Relaxed crystal structures

Li2SnGeO4 (I-42m), relaxed in r2SCAN:
{"group": "I-42m", "cell": {"a": 5.179, "c": 7.047}, "sites": [["Li", "4d", 0, 0.5, 0.25], ["Sn", "2a", 0, 0, 0], ["Ge", "2b", 0, 0, 0.5], ["O", "8i", 0.1966, 0.1966, 0.3544]]}

Na2SrGeO4 (I-42m), relaxed in r2SCAN:
{"group": "I-42m", "cell": {"a": 5.751, "c": 6.635}, "sites": [["Na", "4d", 0, 0.5, 0.25], ["Sr", "2a", 0, 0, 0], ["Ge", "2b", 0, 0, 0.5], ["O", "8i", 0.1801, 0.1801, 0.3505]]}

Na2SrGeO4 (Cmc21), relaxed in r2SCAN:
{"group": "Cmc2_1", "cell": {"a": 7.715, "b": 8.29, "c": 6.831}, "sites": [["Na", "8b", 0.2279, 0.0115, 0], ["Sr", "4a", 0, 0.2693, 0.2556], ["Ge", "4a", 0, 0.2499, 0.7707], ["O", "4a", 0, 0.0437, 0.6953], ["O", "4a", 0, 0.4081, 0.5977], ["O", "8b", 0.1873, 0.2681, 0.9185]]}

Li2SnGeO4 (C2), relaxed in r2SCAN:
{"group": "C2", "cell": {"a": 8.357, "b": 5.219, "c": 5.315, "beta": 124.12}, "sites": [["Li", "4c", 0.2418, 0, 0.253], ["Sn", "2a", 0, 0.5134, 0], ["Ge", "2b", 0, -0.0182, 0.5], ["O", "4c", 0.1956, 0.1585, 0.5564], ["O", "4c", 0.1047, 0.7852, 0.8294]]}

Li2SnGeO4 (Cm), relaxed in r2SCAN:
{"group": "Cm", "cell": {"a": 7.229, "b": 7.368, "c": 4.901, "beta": 131.76}, "sites": [["Li", "4b", 0, 0.25, 0], ["Sn", "2a", 0.0477, 0, 0.5788], ["Ge", "2a", 0.4916, 0, 0.4887], ["O", "2a", 0.177, 0, 0.2991], ["O", "2a", 0.4356, 0, 0.0759], ["O", "4b", 0.1476, 0.3046, 0.7497]]}

Li2HgGeO4 (I-42m), relaxed in PBEsol:
{"group": "I-42m", "cell": {"a": 4.771, "c": 8.287}, "sites": [["Li", "4d", 0, 0.5, 0.25], ["Hg", "2a", 0, 0, 0], ["Ge", "2b", 0, 0, 0.5], ["O", "8i", 0.2083, 0.2083, 0.3695]]}

Li2SnGeO4 (Cm), relaxed in PBEsol:
{"group": "Cm", "cell": {"a": 7.226, "b": 7.39, "c": 4.881, "beta": 132.22}, "sites": [["Li", "4b", 0, 0.25, 0], ["Sn", "2a", 0.0424, 0, 0.5715], ["Ge", "2a", 0.4905, 0, 0.4881], ["O", "2a", 0.1703, 0, 0.2845], ["O", "2a", 0.4396, 0, 0.0754], ["O", "4b", 0.1471, 0.3037, 0.754]]}

Li2CaGeO4 (I-42m), relaxed in PBEsol:
{"group": "I-42m", "cell": {"a": 5.118, "c": 6.572}, "sites": [["Li", "4d", 0, 0.5, 0.25], ["Ca", "2a", 0, 0, 0], ["Ge", "2b", 0, 0, 0.5], ["O", "8i", 0.2036, 0.2036, 0.3503]]}
